Relaxed structures: amorphous SiO2/HfO2 with an oxide layer of 75% La and 25% Cs

Each slab has the added oxide between SiO2 below and HfO2 above. Learned potentials melted, quenched and relaxed it. DFT then relaxed only its middle, for up to 12 steps.

A slab (Cs2Hf24La6O106Si24), relaxed in r2SCAN:
162
Lattice="10.5 0 0 0 10.5 0 0 0 30" pbc="T T F"
O 3.003 5.303 5.403
O 2.218 7.992 5.436
O 0.328 6.162 5.636
O 0.389 10.054 5.673
Si 1.937 6.441 5.941
O 3.007 0.001 5.965
O 3.948 2.685 5.956
O 8.006 0.011 6.094
Si 4.059 4.326 6.249
O 5.602 4.932 6.183
O 9.13 8.247 6.162
Si 1.809 9.397 6.198
O 8.254 5.712 6.4
Si 9.542 6.713 6.514
Si 9.46 9.825 6.457
Si 3.913 1.186 6.675
O 5.473 0.71 6.831
Si 6.841 5.403 7.18
Si 6.946 0.243 7.337
O 2.064 6.485 7.566
O 3.537 4.511 7.729
O 1.465 8.93 7.761
O 9.767 10.467 7.947
O 6.519 6.773 8.003
O 10.076 6.903 8.04
O 3.166 1.264 8.121
O 7.048 4.171 8.235
O 6.835 9.361 8.207
O 7.665 1.368 8.288
Si 1.074 7.456 8.401
O 1.013 4.404 8.706
Si 2.569 4.715 8.938
Si 9.141 1.09 8.963
Si 6.793 7.977 9.062
O 10.055 2.446 9.199
O 5.055 2.689 9.164
Si 3.666 1.968 9.536
Si 6.192 3.774 9.562
O 3.21 5.886 9.847
O 2.6 3.226 9.867
O 5.359 7.796 9.887
Si 0.691 3.317 10.035
O 1.153 7.312 9.983
O 5.568 5.148 10.127
O 8.024 7.862 10.087
Si 4.654 6.419 10.428
O 9.071 0.628 10.565
O 3.723 1.044 10.843
O 6.994 3.143 10.787
O 8.207 5.375 10.91
O 0.436 4.673 10.992
Si 0.708 6.26 11.184
O 0.769 2.106 11.259
Si 8.344 6.905 11.414
Si 9.797 1.577 11.776
Si 7.88 4.039 11.834
O 9.928 7.038 11.79
O 4.437 6.703 11.987
O 9.08 2.981 12.082
O 5.905 0.656 12.277
O 1.853 6.307 12.282
Cs 1.561 9.489 12.344
Si 4.424 1.253 12.378
O 4.37 2.877 12.647
O 7.53 7.519 12.645
La 7.542 9.894 12.961
O 9.676 0.657 13.099
Si 3.255 6.484 13.07
O 7.456 4.607 13.228
O 3.583 0.51 13.531
O 3.567 5.123 13.893
Si 4.167 3.605 14.106
O 3.063 7.666 14.075
Cs 0.508 4.258 14.207
O 5.57 3.77 14.878
La 7.144 6.147 14.905
O 3.055 2.825 14.973
O 7.902 10.217 15.182
O 1.088 0.003 15.355
Hf 9.681 0.607 15.583
Hf 3.115 0.844 15.552
O 9.124 7.055 15.689
O 5.684 7.732 15.701
O 9.388 2.505 15.8
O 5.027 1.291 16.23
La 3.493 7.081 16.261
O 3.381 9.446 16.401
Hf 5.68 3.171 16.817
La 6.098 9.683 16.838
Si 10.104 6.785 16.94
O 0.981 7.717 16.901
O 4.387 4.844 17.028
O 10.342 5.154 17.013
O 7.282 4.872 17.051
O 2.201 1.118 17.395
O 9.918 0.065 17.49
Hf 9.01 3.612 17.462
Hf 1.452 9.719 17.469
O 7.277 2.364 17.873
O 9.373 7.17 18.383
O 6.565 7.861 18.524
O 4.804 2.822 18.62
O 10.113 2.494 18.656
O 3.18 6.645 18.723
Hf 7.359 5.967 18.913
Hf 4.001 4.818 18.95
O 2.966 9.532 19.009
O 6.168 10.498 19.226
O 8.765 4.623 19.315
O 2.374 3.875 19.537
O 0.536 9.521 19.472
Hf 9.788 0.754 19.634
La 2.908 1.516 19.596
O 5.825 5.097 19.705
Hf 6.401 1.917 19.779
Hf 2.893 7.984 20.153
Hf 9.837 8.056 20.163
O 8.519 9.597 20.188
Hf 6.569 8.778 20.277
La 0.262 4.093 20.365
O 8.217 1.694 20.633
O 0.824 1.586 20.718
O 1.075 6.991 20.692
O 8.005 7.081 20.665
O 4.761 7.696 20.711
O 4.783 1.571 20.844
O 2.9 3.054 22.385
O 6.397 3.055 22.382
O 9.898 3.056 22.383
O 2.9 8.302 22.369
O 6.404 8.306 22.368
O 9.907 8.303 22.366
O 2.901 0.527 22.573
O 6.4 0.529 22.577
O 9.903 0.529 22.57
O 2.903 5.773 22.568
O 6.402 5.776 22.561
O 9.902 5.775 22.566
Hf 1.153 6.89 22.849
Hf 4.652 6.891 22.847
Hf 8.152 6.893 22.847
Hf 1.152 1.643 22.864
Hf 4.651 1.644 22.869
Hf 8.152 1.644 22.866
Hf 2.902 4.308 23.967
Hf 6.401 4.311 23.962
Hf 9.9 4.309 23.965
Hf 2.901 9.551 23.957
Hf 6.402 9.553 23.958
Hf 9.904 9.552 23.954
O 1.147 3.009 24.339
O 4.653 3.012 24.342
O 8.149 3.014 24.338
O 1.151 8.254 24.325
O 4.655 8.259 24.32
O 8.154 8.26 24.32
O 1.152 0.196 24.386
O 4.648 0.2 24.392
O 8.155 0.2 24.387
O 1.152 5.452 24.382
O 4.653 5.457 24.383
O 8.149 5.458 24.381

A slab (Cs2Hf24La6O106Si24), relaxed in r2SCAN:
162
Lattice="10.5 0 0 0 10.5 0 0 0 30" pbc="T T F"
O 7.656 1.917 5.528
O 2.867 2.865 5.493
O 5.545 3.432 5.46
O 0.218 3.483 5.455
O 0.972 0.906 5.591
O 0.403 8.743 5.648
O 8.999 10.304 5.648
O 10.279 6.094 5.766
O 8.203 4.44 5.864
Si 1.363 2.436 5.982
Si 7.058 3.302 6.076
Si 9.795 4.607 6.215
O 2.228 7.192 6.178
Si 0.024 10.211 6.17
Si 4.264 2.882 6.339
Si 7.805 0.562 6.393
Si 0.621 7.326 6.388
O 6.435 10.212 6.389
O 4.045 9.175 6.638
O 4.459 1.349 6.868
Si 3.308 7.849 7.187
Si 5.028 10.358 7.171
O 4.31 6.599 7.477
O 1.403 2.57 7.603
O 6.815 3.069 7.647
O 4.238 3.925 7.596
O 10.083 4.404 7.827
O 0.079 10.281 7.807
O 8.265 0.832 7.938
O 2.075 5.135 8.008
O 0.199 7.421 7.973
Si 3.682 5.298 8.23
Si 1.043 3.939 8.403
O 2.537 8.238 8.575
O 5.268 10.115 8.75
Si 9.358 0.05 8.859
Si 6.99 3.353 9.279
Si 1.072 7.845 9.29
O 8.625 9.246 9.45
Cs 2.309 0.507 9.458
O 6.816 4.942 9.565
O 3.967 5.664 9.786
O 0.669 3.471 9.862
O 9.952 1.025 9.999
O 5.697 2.6 9.976
O 8.454 3.006 10.017
O 1.246 6.452 10.165
O 0.617 9.013 10.202
Si 5.304 9.741 10.349
Si 9.968 2.554 10.504
O 4.377 8.409 10.509
O 8.037 6.937 10.66
Si 8.138 8.554 10.831
Si 4.291 6.822 10.904
Si 7.046 5.696 10.999
O 6.706 9.335 11.014
O 4.731 0.55 11.183
Si 4.704 2.221 11.244
O 3.095 2.669 11.245
O 5.686 6.382 11.552
Si 1.574 6.302 11.733
O 0.253 2.535 11.966
O 3.134 6.736 12.033
O 7.454 4.574 12.092
O 1.502 4.755 12.188
O 8.925 8.774 12.223
Si 1.844 3.144 12.328
O 5.305 2.937 12.538
O 0.684 7.268 12.627
Si 6.626 3.619 13.24
Si 9.78 7.821 13.294
O 7.66 2.462 13.618
O 2.311 2.858 13.797
O 9.055 6.52 13.875
Cs 2.752 9.556 14.018
La 9.532 4.081 14.225
O 6.218 4.638 14.396
O 10.195 8.856 14.452
La 8.736 0.396 14.619
O 10.246 1.923 14.651
La 3.175 5.198 15.091
O 0.737 4.919 15.37
O 2.294 7.19 15.943
Hf 6.859 5.784 16.133
O 4.996 6.392 16.125
La 0.06 7.013 16.202
La 1.308 2.123 16.325
O 8.246 4.21 16.349
O 2.892 0.473 16.515
O 8.118 7.259 16.51
O 9.155 0.359 16.697
O 2.924 3.795 16.821
La 3.555 7.492 17.937
O 10.168 2.605 18.176
O 7.036 5.633 18.18
O 4.924 9.335 18.211
Hf 3.636 0.39 18.333
O 9.743 5.661 18.333
O 9.989 8.731 18.284
O 7.596 1.993 18.402
O 4.832 2.13 18.39
Hf 8.462 3.844 18.372
O 7.458 9.145 18.46
Hf 8.646 0.24 18.579
O 4.361 5.414 18.589
Hf 8.368 7.35 18.627
Hf 3.467 3.635 18.749
O 2.222 1.841 18.863
O 2.286 9.576 19.039
O 1.606 7.062 19.305
O 1.782 4.11 19.828
Hf 0.692 8.865 19.85
Hf 0.598 2.329 19.905
Hf 6.135 2.058 19.968
O 7.095 3.911 19.966
Hf 0.444 5.613 19.971
Hf 5.813 5.607 19.96
Hf 5.968 9.147 19.963
O 10.162 0.375 20.094
O 7.063 7.288 20.137
O 7.219 0.335 20.261
O 4.621 0.362 20.386
O 9.742 3.858 20.387
O 9.751 7.314 20.442
O 4.595 7.425 20.378
O 4.617 3.755 20.483
O 0.488 2.102 22.059
O 5.737 2.102 22.058
O 0.489 5.603 22.061
O 5.739 5.604 22.06
O 0.489 9.102 22.059
O 5.739 9.102 22.06
O 3.21 2.1 22.254
O 8.46 2.1 22.253
O 3.21 5.598 22.255
O 8.461 5.599 22.255
O 3.211 9.098 22.255
O 8.46 9.099 22.255
Hf 4.323 0.349 22.542
Hf 9.574 0.349 22.542
Hf 4.324 3.849 22.543
Hf 9.575 3.849 22.543
Hf 4.325 7.349 22.544
Hf 9.574 7.35 22.543
Hf 1.738 2.098 23.643
Hf 6.987 2.098 23.643
Hf 1.738 5.598 23.645
Hf 6.989 5.598 23.645
Hf 1.739 9.096 23.645
Hf 6.988 9.097 23.643
O 0.443 0.351 24.016
O 5.692 0.353 24.016
O 0.442 3.852 24.017
O 5.693 3.852 24.015
O 0.442 7.353 24.019
O 5.692 7.352 24.018
O 2.884 0.347 24.065
O 8.134 0.347 24.066
O 2.884 3.848 24.069
O 8.134 3.848 24.067
O 2.883 7.345 24.068
O 8.133 7.347 24.067

A slab (Cs2Hf24La6O106Si24), relaxed in r2SCAN:
162
Lattice="10.5 0 0 0 10.5 0 0 0 30" pbc="T T F"
O 1.528 5.65 5.397
O 10.086 7.745 5.496
O 4.692 8.739 5.537
O 2.846 0.21 5.645
O 2.357 2.89 5.598
O 7.409 8.107 5.584
O 0.362 1.265 5.672
O 3.949 4.829 6.021
O 2.122 8.178 6.016
Si 0.961 7.053 6.078
O 8.904 10.155 6.066
Si 1.901 1.433 6.16
Si 2.369 4.428 6.151
Si 8.849 8.543 6.217
Si 3.306 9.261 6.244
O 8.444 2.309 6.297
O 6.804 4.389 6.31
Si 5.981 8.136 6.348
Si 9.491 1.085 6.517
Si 5.364 5.053 6.791
O 5.612 6.641 6.831
Si 8.04 3.655 7.121
O 9.398 4.539 7.372
O 1.598 4.3 7.607
O 0.579 6.617 7.595
O 6.166 9.104 7.655
O 1.927 1.31 7.793
O 8.875 8.168 7.791
O 3.611 9.394 7.843
O 9.86 1.13 8.104
Si 0.256 5.11 8.11
O 5.057 4.369 8.222
O 7.438 3.297 8.598
Si 4.966 9.235 8.734
Si 0.757 1.27 8.909
Si 6.107 3.859 9.315
Si 8.787 8.325 9.384
O 5.097 0.142 9.531
O 0.064 5.241 9.704
O 8.121 9.754 9.747
O 1.159 10.45 9.755
O 0.81 2.532 9.893
O 4.866 8.118 9.913
O 10.301 8.26 9.938
O 5.343 2.673 10.044
O 7.88 7.219 10.142
O 6.482 5.073 10.264
Si 5.473 1.202 10.642
O 2.41 8.234 10.632
Si 1.048 9.057 10.554
Si 7.404 6.04 11.145
Si 8.121 10.449 11.2
O 6.923 1.01 11.274
Si 10.332 5.426 11.317
Si 3.914 8.089 11.279
O 9.457 0.877 11.357
Si 1.289 2.879 11.392
O 2.82 3.352 11.413
O 8.734 5.285 11.648
O 4.497 1.367 11.953
O 0.364 4.033 11.994
O 4.002 6.607 11.986
O 0.44 6.677 12.063
O 0.714 9.54 12.106
O 4.208 9.248 12.342
O 1.197 1.612 12.409
Si 3.995 2.895 12.415
O 5.064 4.1 12.408
O 8.092 9.417 12.417
Si 0.046 0.487 12.492
O 6.521 6.323 12.495
Si 5.027 5.692 12.882
O 9.885 0.391 13.941
O 3.596 2.404 13.895
Hf 4.138 0.123 13.967
La 0.879 7.827 13.995
Cs 9.052 3.45 14.352
O 4.705 5.583 14.447
Hf 8.19 9.823 14.424
O 6.094 10.33 14.474
O 2.712 9.385 14.707
O 1.143 5.865 14.936
O 9.148 8.325 15.209
O 3.984 0.9 15.892
La 3.978 3.725 15.892
O 8.309 0.281 16.168
Cs 6.749 6.604 16.167
La 6.122 0.793 16.788
Hf 0.786 5.732 16.832
O 5.975 3.227 16.943
O 9.6 4.715 16.932
La 2.823 9.569 17.08
O 2.182 4.306 17.174
O 5.206 8.946 17.227
O 0.94 7.712 17.333
La 9.414 9.317 17.688
O 4.694 5.43 18.465
O 0.81 10.35 18.496
O 4.17 0.301 18.71
O 7.578 5.258 18.689
O 7.23 10.19 18.736
O 3.973 3.012 18.862
Hf 5.976 3.852 18.894
Hf 9.37 4.122 18.851
O 8.04 2.579 19.011
O 0.659 5.406 18.958
O 0.386 2.743 19.099
Hf 2.157 3.9 19.228
Hf 5.332 9.162 19.176
O 3.531 8.005 19.456
O 9.211 7.709 19.581
La 1.023 7.402 20.077
O 6.13 7.576 20.101
Hf 0.804 0.992 20.191
Hf 7.528 1.035 20.239
Hf 4.417 6.332 20.18
Hf 4.064 1.458 20.317
O 5.916 2.355 20.305
Hf 7.814 6.453 20.292
O 2.299 2.425 20.628
O 2.635 5.335 20.634
O 9.423 0.26 20.66
O 9.239 5.018 20.733
O 5.987 5.075 20.767
O 2.399 10.385 20.793
O 5.794 10.407 20.811
O 0.675 1.135 22.395
O 4.176 1.134 22.397
O 7.678 1.137 22.396
O 0.678 6.383 22.394
O 4.176 6.384 22.392
O 7.676 6.386 22.394
O 0.68 3.858 22.59
O 4.178 3.857 22.591
O 7.678 3.859 22.59
O 0.682 9.109 22.592
O 4.179 9.107 22.592
O 7.678 9.109 22.591
Hf 2.429 4.972 22.878
Hf 5.928 4.973 22.878
Hf 9.429 4.972 22.877
Hf 2.431 10.223 22.882
Hf 5.929 10.223 22.881
Hf 9.43 10.222 22.879
Hf 0.679 2.386 23.979
Hf 4.179 2.387 23.981
Hf 7.679 2.387 23.979
Hf 0.68 7.636 23.978
Hf 4.178 7.635 23.979
Hf 7.677 7.637 23.978
O 2.431 6.344 24.348
O 5.927 6.343 24.348
O 9.427 6.341 24.349
O 2.426 1.094 24.351
O 5.928 1.094 24.351
O 9.429 1.09 24.351
O 2.429 3.535 24.408
O 5.929 3.534 24.405
O 9.429 3.532 24.402
O 2.429 8.784 24.41
O 5.928 8.784 24.407
O 9.429 8.781 24.402

A slab (Cs2Hf24La6O106Si24), relaxed in r2SCAN:
162
Lattice="10.5 0 0 0 10.5 0 0 0 30" pbc="T T F"
O 2.196 9.582 5.328
O 3.457 1.497 5.467
O 4.907 9.695 5.486
O 2.229 6.995 5.613
O 3.56 4.339 5.71
O 10.252 8.343 5.843
Si 3.481 10.419 5.898
Si 1.383 8.343 6.047
O 7.583 8.795 6.098
Si 3.714 2.834 6.397
Si 2.72 5.62 6.377
O 10.402 2.577 6.608
Si 6.082 9.27 6.563
O 9.355 0.16 6.683
O 1.267 4.969 6.697
Si 9.071 9.065 6.754
O 5.261 2.635 6.917
O 6.335 0.138 7.378
Si 0.986 3.529 7.371
O 5.471 8.047 7.427
Si 9.438 1.567 7.464
O 2.467 2.821 7.494
O 3.37 10.364 7.538
O 7.912 2.169 7.617
O 3.667 6.087 7.623
Si 6.341 1.71 7.733
O 1.453 8.596 7.653
O 9.073 8.654 8.342
Si 4.519 7.212 8.435
Si 2.511 9.425 8.556
O 0.241 3.894 8.745
O 10.253 1.353 8.858
O 9.43 6.233 9.083
O 3.45 8.221 9.146
O 5.822 1.628 9.296
O 5.555 6.381 9.352
Si 9.177 7.726 9.625
O 1.665 10.24 9.656
Si 10.35 5.08 9.823
Si 0.66 0.95 10.128
O 7.691 7.857 10.308
O 1.138 5.876 10.461
Si 6.432 6.885 10.614
O 4.39 10.094 10.578
Si 5.199 1.036 10.671
O 1.647 2.119 10.67
O 10.357 8.126 10.663
O 9.429 4.522 11.041
O 4.183 2.186 11.23
O 10.165 0.691 11.375
Si 1.079 7.253 11.404
O 5.291 7.693 11.435
O 2.536 8.029 11.374
O 7.021 5.684 11.491
Si 4.016 8.731 11.462
O 6.312 0.807 11.82
O 7.348 3.17 11.812
Si 2.714 2.102 11.89
Si 8.135 4.568 12.045
O 2.578 0.728 12.774
Si 6.989 1.933 12.809
O 2.454 3.376 12.87
O 0.681 6.984 12.907
Si 9.948 0.94 12.976
O 4.14 9.122 13.018
O 8.378 1.232 13.284
Cs 8.053 8.432 13.462
O 8.388 4.864 13.588
Cs 4.836 5.252 13.562
O 0.214 2.235 13.677
O 10.379 10.166 13.798
Si 3.26 10.196 13.85
O 6.125 2.408 14.06
Si 1.458 3.215 14.21
O 0.848 4.575 14.762
O 2.266 9.326 14.808
O 4.339 0.321 14.86
La 0.868 6.864 15.179
O 2.312 2.398 15.307
La 8.59 4.076 15.846
La 0.618 0.429 15.852
La 4.738 2.288 15.977
O 9.222 9.454 16.226
O 6.307 4.287 16.254
O 6.267 8.142 16.337
La 4.021 9.005 16.52
O 9.577 6.225 16.556
O 2.731 6.878 16.616
O 9.567 1.965 16.846
Hf 7.582 9.386 17.145
O 6.127 0.445 17.198
O 2.728 0.356 17.307
La 6.066 5.999 17.795
O 4.029 4.9 18.336
O 8.152 5.052 18.381
O 0.871 5.236 18.516
O 7.945 7.864 18.54
Hf 2.602 6.337 18.608
Hf 9.681 6.398 18.555
O 0.873 7.795 18.6
O 4.248 7.763 18.607
O 4.377 2.178 18.729
Hf 9.584 1.596 18.785
O 0.925 2.613 18.754
O 7.732 2.574 18.776
Hf 2.414 1.242 19.043
O 8.147 10.493 19.03
Hf 6.221 1.287 19.087
O 0.479 0.13 19.196
Hf 4.312 3.86 20.143
O 6.056 4.931 20.081
O 2.838 10.117 20.135
O 5.87 10.088 20.061
Hf 0.869 4.025 20.247
Hf 7.86 4.045 20.212
Hf 0.977 8.944 20.193
Hf 4.353 8.751 20.318
Hf 7.702 8.881 20.282
O 2.628 5.042 20.405
O 9.627 5.193 20.395
O 2.623 2.503 20.734
O 9.582 2.574 20.655
O 2.571 7.657 20.687
O 9.595 8.106 20.659
O 6.071 2.469 20.771
O 6.135 7.698 20.758
O 0.849 3.703 22.385
O 4.348 3.702 22.386
O 7.851 3.704 22.385
O 0.849 8.951 22.367
O 4.345 8.95 22.367
O 7.848 8.951 22.369
O 0.85 1.18 22.576
O 4.353 1.177 22.575
O 7.852 1.179 22.577
O 0.849 6.425 22.568
O 4.35 6.425 22.57
O 7.85 6.425 22.569
Hf 2.602 2.294 22.871
Hf 6.101 2.294 22.872
Hf 9.601 2.295 22.871
Hf 2.6 7.542 22.852
Hf 6.1 7.542 22.851
Hf 9.6 7.541 22.852
Hf 0.85 4.961 23.965
Hf 4.349 4.962 23.965
Hf 7.849 4.962 23.966
Hf 0.851 10.205 23.955
Hf 4.351 10.203 23.954
Hf 7.852 10.205 23.956
O 2.598 3.669 24.34
O 6.1 3.67 24.34
O 9.598 3.669 24.341
O 2.601 8.916 24.32
O 6.099 8.916 24.318
O 9.603 8.914 24.319
O 2.601 0.855 24.391
O 6.103 0.854 24.394
O 9.601 0.854 24.393
O 2.599 6.111 24.385
O 6.1 6.112 24.387
O 9.599 6.111 24.387

A slab (Cs2Hf24La6O106Si24), relaxed in r2SCAN:
162
Lattice="10.5 0 0 0 10.5 0 0 0 30" pbc="T T F"
O 2.8 1.732 5.334
O 3.78 4.45 5.427
O 2.109 9.531 5.566
O 5.702 6.305 5.682
O 2.849 6.98 5.759
Si 3.501 2.99 6.116
Si 4.111 5.93 6.078
O 8.087 7.658 6.152
Si 2.239 0.499 6.264
Si 1.842 8.138 6.408
O 0.204 7.961 6.464
O 4.866 2.257 6.606
O 8.111 5.045 6.555
Si 7.133 6.383 6.554
O 0.777 1.049 6.691
O 9.102 10.183 6.669
Si 9.228 8.556 6.922
O 8.94 2.442 6.979
Si 9.775 1.052 7.279
O 2.535 3.349 7.381
O 3.264 0.193 7.546
Si 8.142 3.76 7.58
O 4.159 5.885 7.701
O 6.579 3.515 7.858
O 2.259 8.384 7.977
Si 5.511 2.351 8.08
O 6.653 6.576 8.096
O 4.837 8.443 8.11
Si 3.508 9.333 8.44
Si 5.133 6.892 8.545
O 8.918 8.432 8.512
O 6.283 1.079 8.726
O 9.939 0.973 8.898
Si 2.794 3.078 8.95
O 4.367 2.756 9.149
O 8.663 4.085 9.091
O 1.869 1.867 9.487
O 2.393 4.369 9.835
O 3.299 9.805 9.938
Si 0.449 1.357 10.076
O 4.85 6.649 10.131
Si 8.538 8.233 10.065
Si 6.807 0.479 10.204
O 8.144 6.607 10.248
O 7.388 9.449 10.185
Si 8.925 5.174 10.314
O 0.025 5.504 10.466
O 10.244 2.622 10.83
O 7.77 1.579 10.975
Si 1.53 5.122 11.002
O 5.456 0.341 11.087
O 2.359 6.606 11.127
O 9.634 8.45 11.186
O 0.708 0.334 11.262
Si 4.071 10.081 11.341
Si 3.962 6.941 11.474
O 8.365 4.236 11.559
Si 8.824 2.652 11.665
O 4.191 8.518 11.847
La 1.11 8.68 12.221
O 3.182 0.338 12.41
O 1.504 4.296 12.38
O 4.327 6.155 12.819
La 1.368 1.988 12.995
O 9.264 2.38 13.197
Cs 5.324 3.521 13.627
O 9.671 6.838 13.859
O 2.367 7.647 13.875
O 9.954 9.517 13.891
O 6.109 0.717 14.125
Si 9.036 8.255 14.137
Si 3.63 6.7 14.3
La 4.324 10.096 14.712
O 2.21 0.81 14.84
La 9.758 4.584 14.787
O 7.646 8.545 14.776
La 8.096 0.821 14.952
O 4.715 7.687 15.008
O 3.31 5.401 15.164
O 0.764 2.824 15.294
O 7.781 3.42 15.524
Si 1.955 1.923 16.036
O 3.32 2.79 16.107
O 5.797 5.078 16.372
Cs 1.219 8.545 16.495
O 8.437 5.685 16.59
Si 7.264 4.489 16.678
La 6.353 7.813 16.735
O 5.082 9.944 16.872
O 8.357 0.179 16.995
Hf 3.836 4.53 17.097
O 1.472 1.121 17.334
O 2.923 6.247 17.82
O 7.503 3.965 18.189
O 2.4 3.87 18.422
O 4.923 3.548 18.557
O 6.909 6.638 18.646
O 10.286 6.965 18.579
O 10.274 4.383 18.703
O 6.73 9.206 18.768
O 3.141 9.343 18.758
Hf 4.991 10.461 18.828
Hf 8.666 5.713 18.949
O 10.324 9.829 18.899
Hf 8.34 0.166 18.955
Hf 1.412 5.629 18.978
Hf 1.692 0.34 19.191
O 6.464 1.303 19.359
O 3.601 1.299 19.454
O 8.974 1.878 19.66
Hf 6.543 3.242 19.876
Hf 3.254 3.163 20.099
O 1.332 1.948 20.276
Hf 10.241 3.169 20.311
O 4.91 6.988 20.341
Hf 6.692 7.909 20.341
Hf 10.267 8.302 20.279
O 1.582 7.098 20.36
Hf 3.335 8.112 20.387
O 8.605 7.026 20.515
O 8.363 4.35 20.617
O 1.557 4.461 20.736
O 4.993 9.538 20.708
O 8.484 9.54 20.727
O 1.504 9.584 20.819
O 4.97 4.041 20.863
O 3.231 3.15 22.404
O 6.731 3.149 22.406
O 10.231 3.151 22.407
O 3.232 8.398 22.405
O 6.731 8.399 22.405
O 10.23 8.4 22.404
O 3.232 0.426 22.6
O 6.732 0.427 22.602
O 10.231 0.427 22.601
O 3.232 5.677 22.602
O 6.733 5.676 22.602
O 10.233 5.678 22.598
Hf 1.481 4.564 22.89
Hf 4.981 4.564 22.89
Hf 8.482 4.564 22.889
Hf 1.48 9.814 22.887
Hf 4.982 9.813 22.889
Hf 8.48 9.815 22.889
Hf 3.232 1.9 23.988
Hf 6.731 1.901 23.99
Hf 10.232 1.9 23.99
Hf 3.232 7.15 23.989
Hf 6.733 7.149 23.989
Hf 10.232 7.149 23.987
O 1.481 0.753 24.412
O 4.981 0.754 24.413
O 8.482 0.755 24.414
O 1.485 3.194 24.362
O 4.978 3.195 24.362
O 8.478 3.196 24.364
O 1.48 6.004 24.414
O 4.982 6.004 24.414
O 8.484 6.003 24.414
O 1.48 8.444 24.36
O 4.981 8.444 24.362
O 8.48 8.444 24.362

A slab (Cs2Hf24La6O106Si24), relaxed in r2SCAN:
162
Lattice="10.5 0 0 0 10.5 0 0 0 30" pbc="T T F"
O 2.996 5.014 5.165
O 5.246 6.572 5.506
O 5.366 3.873 5.566
Si 4.455 5.193 5.868
O 0.257 4.085 6.129
O 7.318 8.254 6.1
Si 1.819 4.564 6.232
O 7.016 1.911 6.305
O 10.146 8.079 6.454
Si 5.887 7.631 6.59
O 3.101 0.407 6.686
Si 5.922 2.995 6.826
O 2.465 3.141 6.754
O 4.772 8.794 6.843
O 1.563 6.036 6.896
Si 8.675 8.676 6.938
O 8.685 10.321 6.987
Si 8.118 1.306 7.339
Si 0.922 7.451 7.335
O 2.119 8.527 7.272
Si 3.167 1.871 7.434
O 9.255 2.443 7.45
Si 3.418 9.474 7.419
O 4.248 5.209 7.526
O 4.739 2.2 7.582
Si 10.026 3.853 7.583
O 6.521 4.073 7.917
O 9.201 5.213 7.983
O 6.17 6.789 7.964
Si 5.619 5.339 8.436
O 8.483 7.932 8.364
O 0.644 3.569 8.737
O 7.323 1.287 8.753
O 0.328 7.123 8.828
O 2.486 1.594 8.889
Si 9.276 6.598 8.882
O 3.622 9.763 9.022
O 2.661 4.705 9.952
O 5.289 5.183 9.991
Si 1.29 3.877 10.188
Si 7.557 0.923 10.325
Si 2.172 1.135 10.371
O 8.639 6.487 10.36
O 9.17 0.732 10.568
O 1.121 10.4 10.63
La 4.867 8.994 10.696
O 6.809 10.075 10.694
Si 3.873 5.383 10.804
O 1.504 2.482 11.01
O 0.293 4.758 11.087
O 3.757 6.949 11.072
O 3.539 0.844 11.243
O 7.094 2.162 11.278
Si 10.183 10.3 11.379
O 9.611 8.766 11.546
Si 8.764 7.338 11.736
O 8.46 4.239 12.234
O 3.859 4.532 12.192
Si 9.954 4.832 12.477
Si 7.481 2.989 12.623
O 7.432 7.602 12.589
O 9.759 6.457 12.692
Si 3.605 0.734 12.883
O 10.257 0.286 12.961
O 4.71 10.052 13.04
O 6.118 3.76 13.144
O 2.199 0.045 13.248
Cs 2.017 7.258 13.241
Si 4.511 3.744 13.446
O 3.916 2.194 13.541
O 0.204 4.224 13.732
O 8.11 2.161 13.824
Si 0.895 0.126 14.199
La 8.499 9.302 14.177
La 6.406 6.15 14.658
O 4.936 8.006 14.706
Si 4.952 9.611 14.697
O 4.312 4.525 14.819
O 6.454 10.268 14.849
O 0.45 9.304 15.002
O 1.026 1.361 15.215
O 3.79 0.02 15.361
La 9.648 3.029 15.366
O 8.243 7.597 15.632
O 8.292 4.919 15.844
O 8.854 0.437 15.922
La 3.08 1.945 16.419
Hf 6.982 0.636 16.655
Cs 2.478 6.292 16.654
O 1.33 3.553 16.9
O 6.065 2.323 17.14
O 6.302 6.458 17.055
Hf 8.361 6.34 17.21
O 5.587 9.875 17.203
La 10.295 10.127 17.54
O 9.402 7.947 18.246
O 1.531 1.234 18.295
O 9.446 1.818 18.277
O 9.733 4.774 18.407
O 7.795 10.411 18.444
Hf 0.484 3.072 18.597
O 4.109 1.277 18.677
O 4.589 4.73 18.719
O 4.207 8.131 18.698
Hf 5.58 6.623 18.914
Hf 5.571 2.815 19.065
Hf 5.6 9.923 19.123
O 7.534 6.106 19.251
O 7.361 3.357 19.717
O 2.073 6.358 19.754
O 6.602 8.316 19.8
O 1.751 9.692 19.861
Hf 2.704 1.012 20.05
O 6.358 1.117 20.008
Hf 8.364 1.339 20.003
O 1.962 3.141 19.988
Hf 8.598 8.185 20.066
Hf 8.752 4.756 20.162
Hf 2.899 8.134 20.231
Hf 3.18 4.758 20.264
O 9.747 2.963 20.625
O 9.354 10.037 20.557
O 4.414 3.06 20.735
O 4.483 6.444 20.73
O 9.599 6.556 20.749
O 4.178 9.981 20.672
O 3.134 1.261 22.327
O 8.385 1.262 22.317
O 3.135 4.74 22.326
O 8.386 4.739 22.318
O 3.147 8.25 22.322
O 8.398 8.25 22.313
O 0.415 1.252 22.523
O 5.663 1.252 22.522
O 0.415 4.745 22.524
O 5.664 4.745 22.522
O 0.425 8.248 22.514
O 5.674 8.249 22.51
Hf 4.547 2.999 22.813
Hf 9.798 2.998 22.806
Hf 4.559 6.498 22.804
Hf 9.811 6.496 22.8
Hf 4.558 9.999 22.806
Hf 9.811 9.999 22.798
Hf 1.889 1.249 23.914
Hf 7.142 1.25 23.905
Hf 1.89 4.745 23.913
Hf 7.142 4.745 23.906
Hf 1.896 8.247 23.907
Hf 7.148 8.248 23.898
O 0.741 2.998 24.336
O 3.184 3.001 24.295
O 5.993 3 24.335
O 8.435 3 24.286
O 0.752 6.501 24.331
O 3.193 6.497 24.277
O 6.003 6.503 24.326
O 8.443 6.497 24.268
O 0.751 9.995 24.329
O 3.192 10.001 24.278
O 6.004 9.996 24.328
O 8.443 10.001 24.267
